Relaxed surfaces of Sb2TeSO8 (P-1)

Miller indices refer to the conventional cell with roughly a = 5.5 Å, b = 7.2 Å, c = 9.5 Å, alpha = 96.3°, beta = 90.9°, gamma = 110.5°. A slab's termination, or an adsorbate's site, needn't be the most stable one. Unless it was free, the lattice is the bulk crystal's, which may come from another functional.

A (001) slab (32 O, 4 S, 8 Sb and 4 Te atoms), relaxed in r2SCAN with the first 28 atoms held:
48
Lattice="5.6314 0 0 -2.5564 6.8674 0 0 0 34.021" pbc="T T F"
O 3.049 2.434 11.421
Sb 4.163 3.813 12.249
Sb 1.616 6.079 12.221
O 5.286 0.592 13.049
O 2.648 4.564 13.363
O 1.023 2.546 14.17
O 3.955 2.652 14.179
Te -0.35 1.409 14.792
O 0.944 5.53 15.001
Sb 2.323 3.691 15.161
O -1.404 5.804 15.548
O 2.714 0.757 15.898
S -0.047 6.169 15.956
O -0.233 2.943 16.691
O 0.256 5.669 17.33
O -0.134 0.987 18.123
S 0.071 2.442 18.065
O 1.428 2.808 18.473
Sb 3.332 4.921 18.86
O -0.92 3.082 19.02
Te 2.931 0.336 19.229
O 1.7 5.96 19.842
O -0.999 6.066 19.851
O 3.007 4.048 20.658
O 2.926 1.153 20.972
Sb 4.039 2.533 21.8
Sb 1.492 4.798 21.772
O 2.606 6.178 22.6
O 0.275 5.045 7.663
O -0.02 2.632 8.165
S 0.306 3.969 8.631
Sb -2.163 6.006 9.279
O 1.589 3.951 9.399
Te 3.078 1.666 9.681
O -0.807 4.34 9.688
O 1.651 0.517 10.066
O 4.365 0.37 10.241
O 3.18 5.394 11.172
O 2.475 3.218 22.849
O 3.846 1.374 23.78
O 0.929 1.227 23.955
Te 5.134 0.078 24.34
O 0.831 4.272 24.333
O -1.565 4.661 24.622
Sb 2.187 2.606 24.742
S -0.283 4.643 25.39
O 0.044 5.98 25.856
O -0.252 3.567 26.358

A (10-1) slab (48 O, 6 S, 12 Sb and 6 Te atoms), relaxed in r2SCAN with the first 40 atoms held:
72
Lattice="7.3278 0 0 -3.1217 10.6517 0 0 0 29.8966" pbc="T T F"
S 2.614 4.186 11.582
O 2.545 9.683 11.76
O 3.42 0.01 11.899
Sb 4.326 8.464 11.872
O 3.189 2.906 12.092
O 0.409 7.778 12.291
Te 1.792 0.917 12.353
O 6.278 1.837 12.508
O 2.483 5.171 12.656
Te -0.358 6.091 12.811
O -2.097 9.882 12.873
O 5.573 4.102 13.073
O -1.986 6.998 13.265
Sb 1.314 9.196 13.292
O 3.094 7.977 13.404
S 6.148 2.822 13.582
O 2.379 1.105 14.138
O 0.112 3.079 14.235
O 5.203 2.278 14.638
Sb 3.799 6.635 14.746
Sb 2.998 2.71 15.151
O 1.594 7.066 15.259
O -0.643 6.265 15.661
O 4.418 8.239 15.758
S 0.649 6.522 16.315
O 3.702 1.367 16.493
Sb 5.483 0.148 16.605
O 1.455 2.346 16.632
O 1.224 5.242 16.824
O -1.555 10.114 17.023
Te -0.172 3.253 17.086
O 4.314 4.173 17.24
O 0.519 7.508 17.389
Te -2.323 8.427 17.543
O 6.388 1.566 17.606
O 3.608 6.438 17.805
Sb 2.471 0.88 18.024
O 3.377 9.335 17.997
O 1.13 10.314 18.136
S 4.183 5.158 18.314
Sb -2.127 7.416 7.448
Te 1.565 8.641 7.53
O 0.096 7.503 7.611
O 4.061 10.426 7.593
O 2.989 7.466 7.739
O 5.216 5.823 8.529
O 1.963 0.394 8.711
S -2.395 10.308 8.747
O -2.052 8.803 8.951
O 1.482 9.283 9.334
Sb 5.549 4.558 9.936
O 4.176 10.646 10.017
Sb 5.004 0.258 10.36
O 3.626 4.782 10.574
O 1.366 3.957 10.885
O -0.977 5.973 11.026
O 0.446 3.371 18.87
O 5.431 5.387 19.012
O 3.171 4.562 19.323
Sb 1.793 9.086 19.537
O -0.501 9.35 19.879
Sb 1.248 4.786 19.96
O 5.315 0.061 20.563
O 1.521 0.541 20.945
S -1.258 9.688 21.15
O -2.494 8.95 21.185
O 1.581 3.521 21.367
O 3.808 1.879 22.158
O 6.701 1.841 22.286
O -0.386 9.57 22.303
Te 5.232 0.703 22.366
Sb 1.596 1.928 22.448

A (01-1) slab (32 O, 4 S, 8 Sb and 4 Te atoms), relaxed in r2SCAN with the first 20 atoms held:
48
Lattice="5.6314 0 0 2.6801 11.0653 0 0 0 27.0608" pbc="T T F"
Sb 5.251 9.505 10.969
O 3.184 6.635 11.582
O 3.297 2.303 11.773
Te 3.302 4.22 11.947
Sb 4.41 0.892 12.545
O 7.155 8.104 12.598
O 3.872 8.714 12.638
O 5.576 10.616 12.631
S 2.88 7.567 12.707
O 5.869 4.846 13.068
O 3.085 6.883 13.993
O 3.378 1.112 14.43
O 5.082 3.015 14.423
S 6.074 4.162 14.354
O 1.799 3.625 14.463
Sb 4.543 10.837 14.515
Te 5.652 7.508 15.114
O 5.657 9.426 15.288
O 5.77 5.094 15.479
Sb 3.703 2.224 16.091
O 2.773 8.312 7.133
O 6.039 4.671 8.418
S 3.121 7.832 8.438
O 2.561 6.409 8.656
O 4.551 7.777 8.723
Sb 4.514 3.536 8.752
Te 8.175 11.017 9.134
O 5.538 1.876 9.207
O 2.448 8.7 9.508
Sb 6.6 5.863 9.886
O 4.012 10.955 10.304
O 6.85 10.957 10.497
O 1.986 4.279 10.602
O 4.66 4.311 10.602
O 4.294 7.418 16.459
O 6.968 7.449 16.459
O 2.104 0.772 16.564
O 4.942 0.774 16.756
Sb 2.353 5.866 17.175
O 0.874 3.029 17.552
Te 0.779 0.712 17.927
O 3.416 9.853 17.854
O 4.403 3.952 18.338
Sb 4.44 8.193 18.308
O 6.393 5.32 18.405
S 5.833 3.897 18.623
O 2.914 7.058 18.643
O 6.18 3.417 19.928

A (101) slab (48 O, 6 S, 12 Sb and 6 Te atoms), relaxed in r2SCAN with the first 26 atoms held:
72
Lattice="7.3278 0 0 0.8075 11.1955 0 0 0 27.672" pbc="T T F"
Te 0.635 3.124 11.527
Te 7.777 8.254 11.643
O 5.121 3.485 12.387
O 1.222 1.716 12.639
O 6.149 8.355 12.652
O 1.217 9.595 12.791
O 2.032 4.408 13.068
Sb 4.606 6.908 13.136
Sb 5.133 10.315 13.148
O 7.492 5.937 13.312
O 3.902 8.76 13.554
S 4.991 3.103 13.793
O 2.402 6.705 13.774
O 4.046 1.92 13.898
S 1.457 5.522 13.879
O 3.353 11.06 14.118
O 6.283 2.688 14.36
Sb 1.841 1.717 14.536
Sb 2.121 9.506 14.524
O 4.415 4.217 14.604
O 6.038 10.226 14.881
O 0.298 0.27 15.02
O 5.226 6.909 15.033
O 1.326 5.14 15.285
Te 5.998 0.371 16.029
Te 5.812 5.501 16.145
Te 2.044 0.527 7.945
O 1.768 2.526 7.914
O 0.191 0.329 7.979
O 2.755 9.511 8.243
O 3.91 7.392 8.347
Sb 6.29 2.118 8.403
O 7.6 6.873 8.385
O 6.062 4.956 8.569
Sb 6.586 9.773 8.646
Sb 2.679 4.068 8.787
O 5.161 0.471 8.974
S 3.533 8.541 9.114
O 4.348 2.806 9.185
S 7 5.853 9.227
O 4.798 9.315 9.573
O 0.833 4.915 9.742
O 2.393 0.545 9.785
O 7.034 2.031 10.237
O 2.812 8.274 10.354
O 6.42 6.466 10.452
O 7.31 9.662 10.465
Sb 3.899 1.533 10.629
O 2.37 3.127 10.624
O 4.077 5.498 17.048
Sb 2.549 7.092 17.043
O 7.355 2.16 17.22
O 7.273 10.159 17.207
O 3.636 0.351 17.318
O 6.741 6.594 17.435
O 5.614 3.71 17.93
O 4.055 8.081 17.887
O 2.457 10.506 18.099
S 6.776 2.772 18.445
O 2.1 5.819 18.487
S 2.914 0.084 18.558
O 1.286 8.154 18.698
Sb 3.768 4.557 18.885
Sb 7.996 10.048 19.026
O 0.385 3.669 19.103
O 2.537 1.233 19.325
O 6.175 1.752 19.287
Sb 7.485 6.507 19.269
O 4.5 10.31 19.429
Te 4.403 8.098 19.726
O 6.256 8.297 19.693
O 4.68 6.1 19.758
